Relaxed structures: F-43m GaP(110) on Pnma Sb2S3(100)

2 cells of GaP(110) on 1 of Sb2S3(100), with [1-10] along [010]; the film is strained by +3.2% and −0.1% in the plane and −0.9% along its normal. The learned potential PET-MAD placed the film on the substrate, for up to three pairs of terminations. DFT then relaxed up to 6 Å on each side of the interface, with the rest of the substrate held and the rest of the film rigid, and the same atoms of each slab alone.

The strained slab of F-43m GaP(110) alone (20 Ga and 20 P atoms), relaxed in r2SCAN+rVV10:
40
Lattice="3.8389 0 0 0 11.2201 0 0 0 30.72" pbc="T T F"
P 0.97 5.112 6.632
P 0.97 10.723 6.631
Ga 2.89 0.651 7.229
Ga 2.89 6.261 7.229
Ga 0.977 3.834 8.638
Ga 0.977 9.445 8.638
P 2.894 2.446 8.713
P 2.894 8.055 8.713
Ga 2.898 1.018 10.626
P 0.976 5.223 10.593
Ga 2.897 6.627 10.626
P 0.976 10.833 10.593
P 2.896 2.439 12.506
Ga 0.975 3.836 12.505
P 2.896 8.049 12.506
Ga 0.975 9.446 12.505
Ga 2.895 1.031 14.408
P 0.976 5.244 14.409
Ga 2.895 6.641 14.408
P 0.976 10.854 14.409
P 2.896 2.439 16.312
Ga 0.975 3.836 16.312
P 2.896 8.049 16.312
Ga 0.975 9.446 16.312
Ga 2.895 1.031 18.215
P 0.976 5.244 18.215
Ga 2.895 6.641 18.215
P 0.976 10.854 18.215
P 2.899 2.416 20.129
Ga 0.98 3.821 20.095
P 2.899 8.026 20.129
Ga 0.98 9.431 20.095
P 0.983 5.248 22.009
P 0.983 10.858 22.009
Ga 2.903 1.026 22.083
Ga 2.903 6.636 22.083
Ga 0.979 3.451 23.493
Ga 0.979 9.061 23.493
P 2.9 2.303 24.089
P 2.9 7.913 24.089
